Relaxed surfaces of BaP2 (P21/c)

Miller indices refer to the conventional cell with roughly a = 6.4 Å, b = 12.2 Å, c = 7.7 Å, beta = 126.7°. A slab's termination, or an adsorbate's site, needn't be the most stable one. Unless it was free, the lattice is the bulk crystal's, which may come from another functional.

A (010) slab (6 Ba and 12 P atoms), relaxed in r2SCAN+rVV10 with the first 7 atoms held:
18
Lattice="6.373 0 0 1.7599 6.1803 0 0 0 26.657" pbc="T T F"
P 3.588 5.236 11.483
Ba 3.094 2.061 12.025
P 6.249 2.896 12.449
P 5.415 4.973 12.673
Ba 0 0 13.984
P 2.718 1.207 15.294
P 1.884 3.284 15.518
Ba 3.919 2.772 8.173
P 1.063 1.795 8.984
P 3.916 5.932 9.334
Ba 7.119 5.053 10.013
P 5.839 2.048 10.45
Ba 5.023 4.108 16.104
P 4.592 0.876 16.406
P 2.262 4.142 17.549
Ba 1.012 1.172 18.2
P 4.174 0.2 18.441
P 6.884 4.413 18.782
